Relaxed structures from a DFT study of Ti on Ga's site at the extrinsic stacking fault on (111) in GaAs (F-43m)

They can include metastable forms, forms that only their symmetry keeps from distorting, and reference structures, such as a clean host or a free molecule. Many lattices were held, and may come from another functional. Learned potentials proposed many of the starting structures, and made any amorphous part.

A periodic cell with the fault and a point defect at one site (84 As, 83 Ga and 1 Ti atoms, charge +1), relaxed in r2SCAN:
168
Lattice="12.0318 -6.9465 0 0 13.8931 0 0 0 22.9622" pbc="T T T"
As 6.016 -3.474 2.432
As 10.025 -3.473 2.433
As 4.01 0 2.431
As 8.021 0 2.432
As 2.005 3.473 2.431
As 6.015 3.473 2.43
As 10.027 3.473 2.432
As -0.001 6.947 2.432
As 4.01 6.947 2.432
As 8.021 6.947 2.433
As 2.005 10.419 2.433
As -0.001 13.892 2.431
Ga 8.021 -4.631 3.247
Ga 2.005 -1.158 3.243
Ga 6.016 -1.158 3.242
Ga 10.027 -1.158 3.246
Ga 0 2.315 3.243
Ga 4.011 2.316 3.241
Ga 8.021 2.316 3.242
Ga 2.006 5.789 3.243
Ga 6.016 5.789 3.243
Ga 10.026 5.788 3.245
Ga 0 9.262 3.247
Ga 4.011 9.263 3.246
As 8.022 -4.632 5.706
As 12.025 -4.628 5.705
As 6.017 -1.167 5.705
As 10.027 -1.158 5.705
As 4.012 2.315 5.705
As 8.03 2.319 5.705
As 1.999 5.793 5.705
As 6.024 5.792 5.705
As 10.029 5.789 5.704
As 0.001 9.261 5.706
As 4.012 9.26 5.704
As 2.006 12.726 5.705
Ga 8.026 -2.318 6.528
Ga 12.03 -2.314 6.528
Ga 1.996 1.151 6.5
Ga 6.028 1.151 6.499
Ga 10.031 1.155 6.528
Ga 4.012 4.642 6.5
Ga 8.027 4.633 6.527
Ga 12.03 4.628 6.528
Ga 2.007 8.107 6.528
Ga 6.017 8.107 6.528
Ga 10.024 8.102 6.528
Ga 4.012 11.573 6.528
As 8.03 -2.322 8.999
As 12.027 -2.312 8.999
As 1.977 1.139 8.997
As 6.05 1.138 8.997
As 10.036 1.153 9
As 8.031 4.634 8.998
As 12.028 4.626 8.999
As 4.013 4.665 8.997
As 2.006 8.11 8.999
As 6.019 8.111 9
As 10.023 8.1 8.999
As 4.013 11.568 8.999
Ga 8.024 -4.633 9.836
Ga 11.999 -4.615 9.842
Ga 6.022 -1.2 9.842
Ga 10.023 -1.156 9.835
Ti 4.014 2.314 9.783
Ga 8.06 2.332 9.841
Ga 1.974 5.81 9.842
Ga 6.051 5.81 9.841
Ga 10.034 5.791 9.835
Ga 0.002 9.261 9.836
Ga 4.012 9.254 9.835
Ga 2.005 12.694 9.842
As 8.023 -4.632 12.283
As 12.027 -4.636 12.287
As 6.024 -1.163 12.286
As 10.029 -1.16 12.283
As 4.012 2.314 12.264
As 8.03 2.31 12.286
As 2.007 5.795 12.287
As 6.017 5.795 12.286
As 10.027 5.787 12.282
As 0.001 9.261 12.283
As 4.012 9.262 12.283
As 2.001 12.73 12.287
Ga 10.022 -3.472 13.115
Ga 4.012 -0.03 13.115
Ga 8.028 -0.005 13.114
Ga 12.027 0.002 13.114
Ga 1.982 3.486 13.115
Ga 6.041 3.486 13.113
Ga 10.033 3.475 13.115
Ga 8.028 6.948 13.114
Ga 12.027 6.942 13.113
Ga 4.012 6.952 13.115
Ga 2.006 10.412 13.115
Ga 6.017 10.412 13.114
As 10.026 -3.474 15.578
As 4.011 0 15.576
As 8.024 -0.002 15.577
As 2.007 3.472 15.576
As 6.016 3.472 15.575
As 10.028 3.473 15.578
As 0 6.946 15.577
As 4.012 6.948 15.577
As 8.023 6.946 15.578
As 12.03 6.944 15.577
As 2.006 10.418 15.578
As 6.017 10.418 15.577
Ga 8.022 -4.632 16.4
Ga 12.03 -4.634 16.396
Ga 6.021 -1.16 16.396
Ga 10.029 -1.159 16.4
Ga 4.012 2.315 16.397
Ga 8.025 2.313 16.396
Ga 2.007 5.793 16.396
Ga 6.017 5.792 16.396
Ga 10.026 5.787 16.4
Ga 0.001 9.261 16.4
Ga 4.012 9.263 16.4
Ga 2.002 12.733 16.396
As 2.005 -1.158 18.849
As 6.014 -1.158 18.848
As 0 2.316 18.849
As 4.01 2.315 18.848
As 8.02 2.316 18.849
As 2.004 5.788 18.849
As 6.015 5.788 18.849
As 8.021 -4.631 18.851
As 10.026 -1.158 18.851
As 10.026 5.789 18.851
As -0.001 9.261 18.851
As 4.01 9.262 18.851
Ga 10.026 -5.789 19.666
Ga 4.01 -2.316 19.666
Ga 8.021 -2.315 19.666
Ga 2.005 1.158 19.665
Ga 6.016 1.157 19.665
Ga 10.025 1.158 19.666
Ga 0 4.631 19.666
Ga 4.01 4.631 19.665
Ga 8.021 4.631 19.666
Ga 2.005 8.104 19.666
Ga 6.016 8.104 19.666
Ga 0 11.577 19.666
As 10.025 -5.789 22.122
As 4.009 -2.315 22.121
As 8.02 -2.315 22.122
As 2.004 1.158 22.12
As 6.014 1.158 22.12
As 10.025 1.158 22.122
As -0.001 4.631 22.121
As 4.009 4.631 22.12
As 8.02 4.631 22.121
As 2.004 8.104 22.122
As 6.015 8.104 22.122
As -0.001 11.577 22.122
Ga 6.015 -3.473 22.935
Ga 10.026 -3.473 22.937
Ga -0.001 0 22.935
Ga 4.01 0 22.935
Ga 8.02 0 22.936
Ga 2.005 3.473 22.935
Ga 6.015 3.473 22.934
Ga 10.025 3.473 22.936
Ga -0.001 6.946 22.935
Ga 4.01 6.946 22.936
Ga 8.02 6.947 22.937
Ga 2.004 10.42 22.937

A periodic cell with the fault and a point defect at one site (84 As, 83 Ga and 1 Ti atoms, charge +1), relaxed in r2SCAN:
168
Lattice="12.0318 -6.9465 0 0 13.8931 0 0 0 22.9622" pbc="T T T"
As 6.015 -3.474 2.434
As 10.025 -3.474 2.434
As -0.001 -0.001 2.432
As 4.01 -0.001 2.434
As 8.02 -0.001 2.436
As 2.005 3.472 2.434
As 6.015 3.473 2.434
As 10.026 3.472 2.434
As -0.001 6.946 2.435
As 4.01 6.946 2.436
As 8.02 6.946 2.434
As 2.005 10.419 2.434
Ga 8.021 -4.632 3.248
Ga 2.005 -1.158 3.246
Ga 6.015 -1.158 3.249
Ga 10.026 -1.159 3.249
Ga -0.001 2.315 3.246
Ga 4.01 2.315 3.248
Ga 8.021 2.315 3.249
Ga 2.005 5.788 3.249
Ga 6.016 5.788 3.249
Ga 10.026 5.788 3.246
Ga 0 9.261 3.248
Ga 4.01 9.262 3.249
As 8.019 -4.63 5.705
As 2.005 -1.159 5.704
As 6.016 -1.158 5.706
As 10.025 -1.158 5.706
As -0.001 2.315 5.704
As 4.012 2.316 5.705
As 8.021 2.314 5.706
As 2.005 5.788 5.706
As 6.015 5.788 5.706
As 10.026 5.788 5.704
As 0 9.259 5.705
As 4.01 9.261 5.706
Ga 10.025 -5.789 6.519
Ga 4.01 -2.316 6.521
Ga 8.021 -2.315 6.525
Ga 2.007 1.158 6.519
Ga 6.017 1.157 6.525
Ga 10.026 1.157 6.525
Ga 0 4.63 6.522
Ga 4.011 4.631 6.525
Ga 8.021 4.631 6.522
Ga 2.006 8.103 6.525
Ga 6.015 8.103 6.525
Ga 0 11.575 6.519
As 10.02 -5.786 8.996
As 4.017 -2.32 8.998
As 8.019 -2.315 8.998
As 2.012 1.161 8.996
As 6.018 1.16 8.999
As 10.028 1.154 8.998
As 0 4.637 8.998
As 4.014 4.632 8.999
As 8.016 4.627 8.998
As 2.005 8.1 8.998
As 6.014 8.105 8.998
As 0 11.569 8.996
Ga 8.014 -4.627 9.816
Ga 2.008 -1.16 9.785
Ga 6.017 -1.154 9.817
Ga 10.021 -1.16 9.817
Ga -0.001 2.317 9.785
Ga 4.017 2.319 9.816
Ga 8.025 2.311 9.817
Ga 2.009 5.786 9.817
Ga 6.015 5.793 9.817
Ga 10.024 5.787 9.785
Ga 0 9.253 9.816
Ga 4.007 9.257 9.817
As 8.015 -4.628 12.271
As 2.024 -1.169 12.27
As 6.021 -1.161 12.272
As 10.026 -1.154 12.273
As 0.001 2.332 12.27
As 4.019 2.32 12.271
As 8.019 2.312 12.272
As 2.006 5.792 12.273
As 6.013 5.786 12.273
As 10.012 5.779 12.27
As 0.001 9.253 12.271
As 4.015 9.257 12.272
Ga 6.011 -3.471 13.111
Ga 9.998 -3.457 13.118
Ti 0.004 -0.002 13.108
Ga 4.042 0.017 13.118
Ga 8.021 -0.001 13.113
Ga 10.027 3.438 13.118
Ga 2.035 3.49 13.118
Ga 6.022 3.476 13.111
Ga 0 6.939 13.111
Ga 4.011 6.945 13.113
Ga 7.992 6.962 13.118
Ga 2.007 10.384 13.118
As 6.017 -3.475 15.575
As 10.021 -3.468 15.579
As 0.001 -0.001 15.578
As 4.019 0.001 15.579
As 8.022 -0.001 15.576
As 2.012 3.478 15.579
As 6.016 3.472 15.576
As 10.024 3.464 15.579
As 0.001 6.946 15.576
As 4.011 6.945 15.576
As 8.014 6.947 15.579
As 2.009 10.41 15.579
Ga 8.019 -4.63 16.405
Ga 2.038 -1.178 16.412
Ga 6.024 -1.163 16.404
Ga 10.028 -1.15 16.404
Ga 4.015 2.317 16.406
Ga 8.015 2.311 16.404
Ga 0.001 2.351 16.411
Ga 2.006 5.796 16.404
Ga 6.01 5.783 16.404
Ga 9.997 5.77 16.411
Ga 0.001 9.258 16.405
Ga 4.02 9.257 16.404
As 8.019 -4.631 18.854
As 6.017 -1.159 18.854
As 10.026 -1.158 18.854
As 0 2.314 18.858
As 4.013 2.316 18.855
As 8.021 2.313 18.854
As 2.006 5.789 18.854
As 6.014 5.788 18.854
As 10.026 5.787 18.858
As 0 9.258 18.854
As 4.011 9.259 18.854
As 2.005 12.734 18.858
Ga 10.022 -5.788 19.671
Ga 4.016 -2.32 19.672
Ga 8.022 -2.316 19.674
Ga 2.01 1.159 19.671
Ga 6.017 1.156 19.674
Ga 10.025 1.157 19.674
Ga 0 4.636 19.672
Ga 4.01 4.631 19.674
Ga 8.016 4.627 19.672
Ga 2.006 8.103 19.674
Ga 6.016 8.102 19.674
Ga 0 11.572 19.671
As 4.01 -2.316 22.125
As 8.021 -2.316 22.126
As 2.005 1.157 22.124
As 6.016 1.157 22.126
As 10.025 1.157 22.126
As -0.001 4.63 22.125
As 4.009 4.631 22.126
As 8.021 4.63 22.124
As 2.005 8.103 22.126
As 6.015 8.103 22.126
As 10.026 8.103 22.124
As -0.001 11.576 22.124
Ga 6.016 -3.474 22.941
Ga 10.026 -3.474 22.941
Ga 0 -0.001 22.939
Ga 4.01 0 22.941
Ga 8.021 -0.001 22.943
Ga 2.005 3.473 22.941
Ga 6.015 3.473 22.941
Ga 10.026 3.472 22.941
Ga 0 6.946 22.941
Ga 4.01 6.946 22.943
Ga 8.021 6.946 22.941
Ga 2.005 10.419 22.941

A periodic cell with the fault and a point defect at one site (84 As, 83 Ga and 1 Ti atoms, charge +1), relaxed in r2SCAN:
168
Lattice="12.0318 -6.9465 0 0 13.8931 0 0 0 22.9622" pbc="T T T"
As 6.018 -3.475 2.429
As 10.02 -3.47 2.429
As 4.017 -0.004 2.427
As 8.023 -0.002 2.43
As 2.005 3.48 2.427
As 6.022 3.476 2.428
As 10.024 3.471 2.43
As 0 6.949 2.429
As 4.01 6.949 2.43
As 8.019 6.944 2.43
As 12.025 6.942 2.426
As 2.006 10.412 2.429
Ga 12.029 -4.631 3.214
Ga 6.023 -1.162 3.245
Ga 10.03 -1.155 3.247
Ga 4.014 2.317 3.214
Ga 8.022 2.311 3.247
Ga 12.028 2.317 3.247
Ga 2.006 5.796 3.245
Ga 6.013 5.792 3.247
Ga 10.02 5.784 3.245
Ga 4.016 9.263 3.247
Ga 8.021 9.257 3.247
Ga 2.005 12.733 3.215
As 8.017 -4.629 5.705
As 12.016 -4.622 5.702
As 6.023 -1.163 5.704
As 10.023 -1.154 5.705
As 4.025 2.324 5.702
As 8.025 2.317 5.705
As 2.005 5.797 5.704
As 6.019 5.791 5.705
As 10.018 5.784 5.704
As 0 9.257 5.705
As 4.012 9.257 5.705
As 2.005 12.719 5.703
Ga 4.04 -2.333 6.55
Ga 8.027 -2.319 6.544
Ga 6.046 1.141 6.55
Ti 2.004 1.159 6.546
Ga 10.026 1.158 6.545
Ga 8.015 4.627 6.544
Ga 12.002 4.614 6.549
Ga -0.001 4.666 6.55
Ga 4.011 4.665 6.55
Ga 2.006 8.111 6.544
Ga 6.016 8.104 6.546
Ga 9.997 8.087 6.549
As 8.021 -2.316 9.008
As 12.029 -2.308 9.011
As 2.006 1.158 9.015
As 6.025 1.156 9.011
As 10.027 1.157 9.008
As 4.014 4.639 9.011
As 8.022 4.631 9.009
As 12.027 4.625 9.011
As 2.005 8.103 9.008
As 6.016 8.104 9.008
As 10.019 8.102 9.011
As 4.017 11.571 9.011
Ga 8.015 -4.627 9.836
Ga 12 -4.613 9.843
Ga 6.019 -1.159 9.837
Ga 10.019 -1.154 9.836
Ga 4.043 2.334 9.844
Ga 8.029 2.319 9.836
Ga 2.006 5.791 9.837
Ga 6.023 5.793 9.836
Ga 10.023 5.786 9.837
Ga 0 9.254 9.836
Ga 4.01 9.253 9.836
Ga 2.006 12.698 9.844
As 8.021 -4.632 12.283
As 2.006 -1.158 12.288
As 6.019 -1.159 12.284
As 10.027 -1.157 12.283
As 0 2.316 12.288
As 4.012 2.315 12.289
As 8.023 2.315 12.284
As 2.006 5.791 12.284
As 6.017 5.79 12.284
As 10.025 5.787 12.284
As 0 9.261 12.283
As 4.012 9.261 12.283
Ga 6.016 -3.474 13.108
Ga 10.021 -3.471 13.108
Ga 4.015 -0.003 13.108
Ga 8.022 0 13.11
Ga 2.006 3.478 13.107
Ga 6.022 3.476 13.107
Ga 10.027 3.472 13.11
Ga 0 6.946 13.108
Ga 4.012 6.946 13.11
Ga 8.021 6.946 13.11
Ga 12.028 6.944 13.107
Ga 2.006 10.413 13.108
As 6.017 -3.474 15.574
As 10.027 -3.474 15.573
As 0.001 -0.001 15.572
As 4.012 -0.001 15.573
As 8.022 0 15.575
As 2.006 3.473 15.573
As 6.017 3.473 15.573
As 10.028 3.473 15.575
As 0.001 6.946 15.574
As 4.012 6.946 15.575
As 8.023 6.946 15.575
As 2.007 10.419 15.574
Ga 8.022 -4.631 16.392
Ga 2.006 -1.158 16.391
Ga 6.018 -1.159 16.393
Ga 10.028 -1.158 16.392
Ga 0.001 2.315 16.391
Ga 4.012 2.315 16.391
Ga 8.022 2.315 16.393
Ga 2.006 5.789 16.393
Ga 6.017 5.788 16.393
Ga 10.028 5.788 16.393
Ga 0.001 9.261 16.392
Ga 4.013 9.262 16.392
As 8.021 -4.631 18.846
As 2.006 -1.158 18.846
As 6.017 -1.159 18.847
As 10.028 -1.158 18.846
As 0 2.315 18.846
As 4.012 2.315 18.846
As 8.022 2.315 18.847
As 2.006 5.789 18.847
As 6.017 5.788 18.846
As 10.027 5.788 18.847
As 0.001 9.261 18.846
As 4.012 9.262 18.846
Ga 10.027 -5.789 19.659
Ga 4.011 -2.316 19.659
Ga 8.023 -2.316 19.66
Ga 2.007 1.158 19.659
Ga 6.017 1.157 19.659
Ga 10.027 1.158 19.66
Ga 0.001 4.63 19.659
Ga 4.011 4.631 19.659
Ga 8.022 4.631 19.66
Ga 2.007 8.105 19.66
Ga 6.017 8.103 19.66
Ga 0.001 11.576 19.66
As 4.012 -2.317 22.117
As 8.022 -2.316 22.119
As 2.006 1.157 22.117
As 6.018 1.157 22.118
As 10.027 1.157 22.118
As 0 4.632 22.117
As 4.011 4.632 22.118
As 8.022 4.631 22.119
As 2.006 8.104 22.119
As 6.016 8.104 22.118
As 10.025 8.103 22.118
As -0.001 11.576 22.118
Ga 6.018 -3.475 22.931
Ga 10.028 -3.474 22.929
Ga 0 -0.001 22.925
Ga 4.012 -0.001 22.926
Ga 8.023 -0.001 22.933
Ga 2.006 3.474 22.926
Ga 6.016 3.472 22.928
Ga 10.026 3.472 22.933
Ga 0.001 6.948 22.931
Ga 4.012 6.948 22.933
Ga 8.02 6.946 22.933
Ga 2.006 10.421 22.929

A periodic cell with the fault and a point defect at one site (84 As, 83 Ga and 1 Ti atoms, charge +1), relaxed in r2SCAN:
168
Lattice="12.0318 -6.9465 0 0 13.8931 0 0 0 22.9622" pbc="T T T"
As 6.017 -3.474 2.438
As 10.027 -3.474 2.439
As 0.002 0 2.435
As 4.012 0 2.435
As 8.021 0 2.435
As 2.007 3.472 2.435
As 6.017 3.473 2.435
As 10.028 3.473 2.439
As 0.001 6.946 2.438
As 4.012 6.944 2.435
As 8.023 6.946 2.439
As 2.007 10.419 2.439
Ga 8.023 -4.631 3.255
Ga 2.007 -1.158 3.253
Ga 6.017 -1.158 3.253
Ga 10.027 -1.158 3.253
Ga 0.001 2.315 3.253
Ga 4.012 2.315 3.252
Ga 8.023 2.315 3.253
Ga 2.006 5.788 3.253
Ga 6.018 5.788 3.253
Ga 10.029 5.789 3.253
Ga 0.001 9.262 3.255
Ga 4.012 9.261 3.253
As 8.022 -4.631 5.709
As 2.006 -1.158 5.708
As 6.017 -1.158 5.708
As 10.027 -1.158 5.708
As 0.001 2.314 5.707
As 4.012 2.315 5.707
As 8.022 2.315 5.708
As 2.006 5.788 5.708
As 6.017 5.788 5.708
As 10.028 5.788 5.708
As 0.001 9.261 5.71
As 4.012 9.261 5.708
Ga 10.028 -5.789 6.529
Ga 4.012 -2.316 6.527
Ga 8.023 -2.316 6.529
Ga 2.007 1.158 6.527
Ga 6.017 1.157 6.527
Ga 10.027 1.158 6.529
Ga 0.002 4.63 6.527
Ga 4.012 4.631 6.527
Ga 8.023 4.631 6.527
Ga 2.007 8.104 6.529
Ga 6.017 8.103 6.529
Ga 0.002 11.577 6.529
As 10.027 -5.79 9.001
As 4.012 -2.317 8.999
As 8.023 -2.317 9.001
As 2.007 1.157 8.999
As 6.017 1.157 8.999
As 10.029 1.157 9.001
As 0.001 4.63 8.999
As 4.012 4.63 8.999
As 8.023 4.63 9
As 2.007 8.104 9.001
As 6.018 8.104 9.001
As 0.001 11.576 9.001
Ga 8.022 -4.632 9.817
Ga 2.007 -1.159 9.813
Ga 6.017 -1.159 9.813
Ga 10.027 -1.159 9.816
Ga 0.001 2.315 9.812
Ga 4.012 2.314 9.811
Ga 8.022 2.315 9.813
Ga 2.006 5.787 9.813
Ga 6.018 5.787 9.813
Ga 10.028 5.788 9.816
Ga 0.001 9.261 9.817
Ga 4.012 9.26 9.816
As 8.023 -4.632 12.274
As 12.027 -4.636 12.273
As 6.025 -1.163 12.273
As 10.03 -1.159 12.272
As 4.013 2.315 12.272
As 8.031 2.311 12.273
As 2.007 5.797 12.273
As 6.018 5.796 12.273
As 10.027 5.788 12.272
As 0.002 9.262 12.274
As 4.013 9.263 12.272
As 2.001 12.73 12.273
Ga 10.025 -3.473 13.095
Ga 4.012 -0.013 13.067
Ga 8.026 -0.003 13.095
Ga 12.03 0.002 13.096
Ga 1.997 3.479 13.066
Ga 6.029 3.478 13.067
Ga 10.031 3.474 13.095
Ga 8.026 6.948 13.095
Ga 12.03 6.943 13.095
Ga 4.012 6.95 13.095
Ga 2.007 10.415 13.095
Ga 6.018 10.415 13.096
As 10.021 -3.471 15.567
As 4.012 -0.035 15.564
As 8.03 -0.005 15.566
As 12.027 0.004 15.567
As 1.974 3.491 15.563
As 6.048 3.49 15.565
As 10.035 3.475 15.567
As 12.026 6.941 15.566
As 4.013 6.954 15.566
As 8.029 6.95 15.567
As 2.006 10.412 15.567
As 6.019 10.411 15.567
Ti 4.01 2.317 16.35
Ga 8.023 -4.632 16.404
Ga 11.997 -4.649 16.409
Ga 6.051 -1.181 16.409
Ga 10.033 -1.162 16.403
Ga 8.059 2.297 16.41
Ga 2.004 5.829 16.409
Ga 6.021 5.828 16.41
Ga 10.023 5.784 16.403
Ga 0.002 9.261 16.404
Ga 4.012 9.268 16.403
Ga 1.974 12.712 16.409
As 4.013 2.315 18.834
As 8.023 -4.631 18.853
As 12.027 -4.629 18.856
As 6.018 -1.167 18.856
As 10.028 -1.158 18.853
As 8.03 2.318 18.857
As 2.001 5.793 18.856
As 6.024 5.793 18.857
As 10.029 5.789 18.853
As 0.002 9.262 18.853
As 4.012 9.26 18.853
As 2.006 12.727 18.856
Ga 8.029 -2.319 19.679
Ga 12.028 -2.313 19.678
Ga 1.983 1.143 19.677
Ga 6.042 1.143 19.677
Ga 10.035 1.154 19.679
Ga 8.029 4.634 19.679
Ga 12.028 4.627 19.678
Ga 4.012 4.659 19.677
Ga 2.007 8.111 19.678
Ga 6.019 8.111 19.679
Ga 10.022 8.101 19.678
Ga 4.012 11.571 19.678
As 10.027 -5.789 22.128
As 8.022 -2.317 22.129
As 2.009 1.158 22.126
As 6.015 1.158 22.126
As 10.029 1.158 22.129
As 0 4.631 22.128
As 4.012 4.628 22.126
As 8.025 4.631 22.128
As 2.006 8.104 22.129
As 6.018 8.104 22.129
As 0.002 11.575 22.128
As 4.012 11.575 22.128
Ga 6.018 -3.474 22.948
Ga 10.028 -3.474 22.949
Ga 4.012 -0.004 22.945
Ga 8.026 -0.002 22.944
Ga 2.004 3.474 22.945
Ga 6.021 3.474 22.944
Ga 10.029 3.473 22.949
Ga 0.002 6.946 22.948
Ga 4.012 6.949 22.944
Ga 8.023 6.946 22.949
Ga 12.03 6.944 22.943
Ga 2.007 10.419 22.949

A periodic cell with the fault and a point defect at one site (84 As, 83 Ga and 1 Ti atoms, charge +1), relaxed in r2SCAN:
168
Lattice="12.0318 -6.9465 0 0 13.8931 0 0 0 22.9622" pbc="T T T"
Ga 4.042 -0.018 -0.002
Ga 2.007 3.507 -0.002
Ga 12.004 6.929 -0.002
As 6.017 -3.475 2.441
As 10.026 -3.473 2.442
As 0.001 -0.001 2.445
As 4.012 -0.001 2.445
As 8.024 0 2.442
As 2.007 3.473 2.445
As 6.019 3.474 2.441
As 10.028 3.471 2.442
As 0.001 6.946 2.441
As 4.013 6.946 2.442
As 8.021 6.946 2.442
As 2.007 10.417 2.442
Ga 8.022 -4.632 3.261
Ga 12.03 -4.629 3.259
Ga 6.023 -1.161 3.26
Ga 10.028 -1.158 3.261
Ga 4.016 2.317 3.259
Ga 8.023 2.314 3.261
Ga 2.007 5.794 3.26
Ga 6.018 5.789 3.261
Ga 10.023 5.785 3.26
Ga 0.001 9.261 3.261
Ga 4.013 9.261 3.262
Ga 2.007 12.73 3.259
As 8.022 -4.632 5.712
As 2.007 -1.158 5.711
As 6.017 -1.159 5.711
As 10.028 -1.158 5.712
As 0.002 2.315 5.71
As 4.012 2.315 5.711
As 8.023 2.315 5.713
As 2.007 5.788 5.711
As 6.018 5.788 5.713
As 10.028 5.788 5.711
As 0.001 9.261 5.712
As 4.013 9.261 5.713
Ga 10.028 -5.789 6.533
Ga 4.012 -2.316 6.534
Ga 8.024 -2.316 6.534
Ga 2.007 1.157 6.533
Ga 6.018 1.157 6.533
Ga 10.028 1.157 6.536
Ga 0.002 4.63 6.533
Ga 4.013 4.631 6.534
Ga 8.023 4.63 6.534
Ga 2.007 8.104 6.534
Ga 6.018 8.104 6.536
Ga 0.002 11.576 6.533
As 10.028 -5.79 9.002
As 4.012 -2.316 9.002
As 8.023 -2.317 9.002
As 2.006 1.157 9.001
As 6.017 1.156 9.002
As 10.028 1.157 9.004
As 0.001 4.63 9.002
As 4.011 4.63 9.002
As 8.022 4.63 9.002
As 2.006 8.104 9.002
As 6.017 8.103 9.004
As 0.001 11.577 9.002
Ga 8.022 -4.632 9.819
Ga 2.006 -1.159 9.817
Ga 6.017 -1.159 9.818
Ga 10.027 -1.159 9.819
Ga 0.001 2.314 9.816
Ga 4.012 2.314 9.817
Ga 8.022 2.314 9.819
Ga 2.006 5.788 9.818
Ga 6.016 5.787 9.819
Ga 10.027 5.787 9.818
Ga 0.001 9.261 9.819
Ga 4.011 9.261 9.819
As 8.022 -4.632 12.274
As 2.006 -1.159 12.272
As 6.018 -1.16 12.273
As 10.028 -1.158 12.274
As 0.001 2.315 12.272
As 4.012 2.315 12.272
As 8.022 2.314 12.274
As 2.006 5.79 12.273
As 6.016 5.788 12.274
As 10.026 5.787 12.273
As 0 9.261 12.274
As 4.013 9.261 12.274
Ga 6.017 -3.474 13.093
Ga 10.027 -3.474 13.088
Ga 4.012 -0.001 13.086
Ga 8.022 -0.001 13.092
Ga 2.006 3.473 13.086
Ga 6.016 3.472 13.09
Ga 10.026 3.472 13.092
Ga 0.001 6.946 13.093
Ga 4.011 6.946 13.092
Ga 8.021 6.945 13.092
Ga 2.006 10.419 13.089
Ga 0 13.891 13.087
As 6.02 -3.475 15.567
As 10.022 -3.471 15.565
As 4.018 -0.005 15.563
As 8.025 -0.003 15.566
As 2.006 3.48 15.563
As 6.022 3.476 15.567
As 10.025 3.471 15.566
As 0.002 6.949 15.567
As 4.011 6.949 15.566
As 8.02 6.944 15.566
As 12.026 6.942 15.563
As 2.006 10.412 15.566
Ga 6.025 -1.163 16.384
Ga 10.032 -1.155 16.386
Ga 0 2.316 16.352
Ga 4.013 2.316 16.354
Ga 8.023 2.31 16.386
Ga 12.029 2.317 16.386
Ga 2.007 5.797 16.384
Ga 6.013 5.791 16.386
Ga 10.021 5.784 16.384
Ga 4.017 9.263 16.386
Ga 8.022 9.257 16.386
Ga 2.007 12.733 16.353
As 8.017 -4.63 18.844
As 12.012 -4.62 18.84
As 6.025 -1.163 18.842
As 10.024 -1.154 18.843
As 4.031 2.326 18.842
As 8.026 2.316 18.843
As 2.006 5.797 18.842
As 6.02 5.791 18.843
As 10.019 5.783 18.842
As 0 9.257 18.844
As 4.013 9.256 18.843
As 2.006 12.713 18.841
Ga 4.043 -2.335 19.682
Ga 8.028 -2.319 19.676
Ga 6.048 1.139 19.682
Ti 2.004 1.158 19.663
Ga 10.027 1.157 19.677
Ga 8.016 4.626 19.676
Ga 12.002 4.612 19.682
Ga 0 4.667 19.682
Ga 4.012 4.666 19.683
Ga 2.007 8.111 19.676
Ga 6.017 8.103 19.677
Ga 9.995 8.086 19.682
As 10.021 -5.786 22.131
As 8.022 -2.316 22.127
As 12.027 -2.312 22.131
As 2.007 1.157 22.139
As 6.024 1.16 22.131
As 10.028 1.157 22.128
As 4.018 4.635 22.131
As 8.023 4.631 22.127
As 2.007 8.103 22.127
As 6.017 8.104 22.128
As 0.001 11.569 22.131
As 4.012 11.569 22.131
Ga 6.023 -3.477 22.952
Ga 10.023 -3.471 22.955
Ga 8.029 -0.004 22.954
Ga 6.023 3.476 22.954
Ga 10.022 3.469 22.954
Ga 8.017 6.943 22.954
Ga 0.001 6.953 22.952
Ga 4.013 6.953 22.954
Ga 2.007 10.413 22.955
